Relaxed structures: Pnma GeSe(100) on Pnma BeAl2O4(100)

3 cells of GeSe(100) on 2 of BeAl2O4(100), with [001] along [001]; the film is strained by −3.4% and −3.8% in the plane and +1.3% along its normal. The learned potential PET-MAD placed the film on the substrate, for up to three pairs of terminations. DFT then relaxed up to 6 Å on each side of the interface, with the rest of the substrate held and the rest of the film rigid, and the same atoms of each slab alone.

The interface (32 Al, 16 Be, 30 Ge, 64 O and 30 Se atoms), relaxed in r2SCAN+rVV10:
172
Lattice="4.4146 0 0 0 10.9206 0 0 0 60.48" pbc="T T F"
O 3.308 0.085 7.836
O 3.307 2.645 7.836
O 3.308 5.545 7.836
O 3.307 8.106 7.836
Al 2.491 4.096 7.851
Al 2.491 9.556 7.851
Be 2.554 1.365 8.407
Be 2.554 6.825 8.407
O 1.054 1.364 8.673
O 1.054 6.824 8.673
O 1.066 4.095 8.773
O 1.066 9.555 8.773
Al 0.044 0.066 9.383
Al 0.044 2.663 9.383
Al 0.044 5.526 9.383
Al 0.044 8.123 9.383
O 3.315 1.365 10.041
O 3.315 6.825 10.041
O 3.457 4.095 10.192
O 3.457 9.555 10.192
Be 1.917 4.094 10.415
Be 1.917 9.554 10.415
O 1.133 2.83 10.971
O 1.133 5.359 10.971
O 1.133 8.29 10.971
O 1.133 10.819 10.971
Al 2.197 1.364 11.52
Al 2.197 6.824 11.52
Al 4.389 4.095 11.964
Al 4.389 9.555 11.964
O 3.34 0.083 12.558
O 3.34 2.647 12.558
O 3.34 5.544 12.558
O 3.34 8.107 12.558
O 1.267 1.365 13.243
Be 4.123 1.365 13.219
O 1.267 6.825 13.243
Be 4.123 6.825 13.219
O 1.067 4.095 13.461
O 1.067 9.556 13.461
Al 2.207 0 14.09
Al 2.207 2.73 14.09
Al 2.207 5.46 14.09
Al 2.207 8.191 14.09
O 3.348 1.365 14.72
O 3.348 6.825 14.72
O 3.148 4.095 14.938
O 3.148 9.556 14.938
Be 0.291 4.095 14.961
Be 0.291 9.556 14.961
O 1.075 2.813 15.622
O 1.075 5.377 15.622
O 1.075 8.274 15.622
O 1.075 10.837 15.622
Al 0.022 1.365 16.223
Al 0.022 6.825 16.223
Al 2.23 4.095 16.646
Al 2.23 9.556 16.646
O 3.282 0.083 17.247
O 3.282 2.647 17.247
O 3.282 5.544 17.247
O 3.282 8.107 17.247
O 0.941 1.365 17.932
Be 2.499 1.365 17.908
O 0.941 6.825 17.932
Be 2.499 6.825 17.908
O 1.141 4.095 18.15
O 1.141 9.556 18.15
Al 0 0 18.779
Al 0 2.73 18.779
Al 0 5.46 18.779
Al 0 8.191 18.779
O 3.274 1.365 19.408
O 3.274 6.825 19.408
Be 1.916 4.095 19.65
O 3.474 4.095 19.626
Be 1.916 9.556 19.65
O 3.474 9.556 19.626
O 1.133 2.813 20.311
O 1.133 5.377 20.311
O 1.133 8.274 20.311
O 1.133 10.837 20.311
Al 2.179 1.341 20.915
Al 2.179 6.851 20.91
Al 4.397 4.094 21.312
Al 4.395 9.557 21.37
O 3.34 0.106 21.932
O 3.347 5.53 21.936
O 3.338 8.089 21.922
O 3.347 2.66 21.95
Be 4.119 6.839 22.545
O 1.263 1.368 22.632
Be 4.122 1.355 22.556
O 1.261 6.822 22.623
O 1.061 4.097 22.832
O 1.086 9.557 22.854
Al 2.209 2.742 23.448
Al 2.214 5.448 23.427
Al 2.212 8.24 23.526
Al 2.213 10.872 23.535
O 3.291 1.391 24.123
O 3.296 6.8 24.088
Be 0.268 4.091 24.283
O 3.205 9.553 24.254
O 3.134 4.101 24.364
Be 0.305 9.554 24.473
O 1.033 2.815 24.951
O 1.05 5.381 24.952
O 1.026 8.205 25
O 1.022 10.902 25.004
Al 0.112 1.379 25.381
Al 0.09 6.819 25.364
Ge 1.966 4.17 26.347
Se 3.731 2.182 27.539
Se 3.751 5.982 27.46
Ge 1.997 0.325 27.757
Ge 1.988 7.753 27.766
Se 3.809 9.517 27.942
Se 1.663 4.145 30
Ge 4.401 2.377 30.219
Se 1.641 0.491 30.273
Se 1.663 7.69 30.31
Ge 4.322 9.544 30.442
Ge 0.155 5.795 30.909
Ge 3.193 0.429 33.205
Ge 3.193 4.069 33.205
Ge 3.193 7.71 33.205
Se 1.474 2.243 33.466
Se 1.474 5.883 33.466
Se 1.474 9.524 33.466
Se 3.68 0.417 35.743
Se 3.68 4.057 35.743
Se 3.68 7.698 35.743
Ge 0.983 2.243 36.005
Ge 0.983 5.883 36.005
Ge 0.983 9.523 36.005
Ge 1.944 0.411 38.728
Ge 1.944 4.051 38.728
Ge 1.944 7.691 38.728
Se 3.662 2.237 38.989
Se 3.662 5.878 38.989
Se 3.662 9.518 38.989
Se 1.456 0.416 41.264
Se 1.456 4.056 41.264
Se 1.456 7.696 41.264
Ge 4.152 2.23 41.525
Ge 4.152 5.87 41.525
Ge 4.152 9.51 41.525
Ge 3.193 0.429 44.254
Ge 3.193 4.069 44.254
Ge 3.193 7.71 44.254
Se 1.474 2.243 44.516
Se 1.474 5.883 44.516
Se 1.474 9.524 44.516
Se 3.68 0.417 46.792
Se 3.68 4.057 46.792
Se 3.68 7.698 46.792
Ge 0.983 2.243 47.054
Ge 0.983 5.883 47.054
Ge 0.983 9.523 47.054
Ge 1.96 0.425 49.925
Ge 1.96 4.066 49.925
Ge 1.96 7.706 49.925
Se 3.694 2.246 50.117
Se 3.694 5.886 50.117
Se 3.694 9.526 50.117
Se 1.476 0.425 52.434
Se 1.476 4.066 52.434
Se 1.476 7.706 52.434
Ge 4.155 2.245 52.626
Ge 4.155 5.885 52.626
Ge 4.155 9.525 52.626

The strained slab of Pnma GeSe(100) alone (30 Ge and 30 Se atoms), relaxed in r2SCAN+rVV10:
60
Lattice="4.4146 0 0 0 10.9206 0 0 0 38.4" pbc="T T F"
Ge 1.822 0.522 6.74
Ge 1.822 4.16 6.74
Ge 1.821 7.801 6.739
Se 3.556 2.341 6.92
Se 3.555 5.981 6.92
Se 3.555 9.621 6.921
Se 1.355 0.518 9.236
Se 1.355 4.159 9.236
Se 1.355 7.799 9.235
Ge 4.035 2.339 9.435
Ge 4.035 5.979 9.435
Ge 4.035 9.62 9.436
Ge 3.069 0.436 12.29
Ge 3.069 4.076 12.29
Ge 3.069 7.717 12.29
Se 1.349 2.25 12.552
Se 1.349 5.89 12.552
Se 1.349 9.531 12.552
Se 3.555 0.424 14.828
Se 3.555 4.064 14.828
Se 3.555 7.705 14.828
Ge 0.858 2.249 15.09
Ge 0.858 5.89 15.09
Ge 0.858 9.53 15.09
Ge 1.819 0.418 17.814
Ge 1.819 4.058 17.814
Ge 1.819 7.698 17.814
Se 3.537 2.244 18.075
Se 3.537 5.885 18.075
Se 3.537 9.525 18.075
Se 1.331 0.423 20.349
Se 1.331 4.063 20.349
Se 1.331 7.703 20.349
Ge 4.027 2.237 20.61
Ge 4.027 5.877 20.61
Ge 4.027 9.517 20.61
Ge 3.069 0.436 23.34
Ge 3.069 4.076 23.34
Ge 3.069 7.717 23.34
Se 1.349 2.25 23.601
Se 1.349 5.89 23.601
Se 1.349 9.531 23.601
Se 3.555 0.424 25.878
Se 3.555 4.064 25.878
Se 3.555 7.705 25.878
Ge 0.858 2.249 26.14
Ge 0.858 5.89 26.14
Ge 0.858 9.53 26.14
Ge 1.835 0.432 29.01
Ge 1.835 4.073 29.01
Ge 1.835 7.713 29.01
Se 3.569 2.253 29.202
Se 3.569 5.893 29.202
Se 3.569 9.533 29.202
Se 1.351 0.432 31.52
Se 1.351 4.073 31.52
Se 1.351 7.713 31.52
Ge 4.03 2.252 31.711
Ge 4.03 5.892 31.711
Ge 4.03 9.532 31.711
